Relaxed structures from a DFT study of gaseous HCNH; name: iminomethyl radical

They can include metastable forms and fragments. An ion may have rearranged or come apart. Learned potentials proposed many of the starting structures.

The neutral form of the molecule with SMILES [CH]=N (1 C, 2 H and 1 N atoms, doublet), relaxed in ωB97X-D3(BJ):
4
pbc="F F F"
C 0.473 0.278 -0.179
N -0.533 -0.313 0.202
H 1.412 -0.199 -0.49
H -1.352 0.235 0.467

The anion of the molecule with SMILES [CH]=N (1 C, 2 H and 1 N atoms, charge -1, singlet), relaxed in ωB97X-D3(BJ):
4
pbc="F F F"
C 0.449 0.434 -0.178
N -0.487 -0.396 0.188
H 1.351 -0.195 -0.453
H -1.313 0.156 0.442
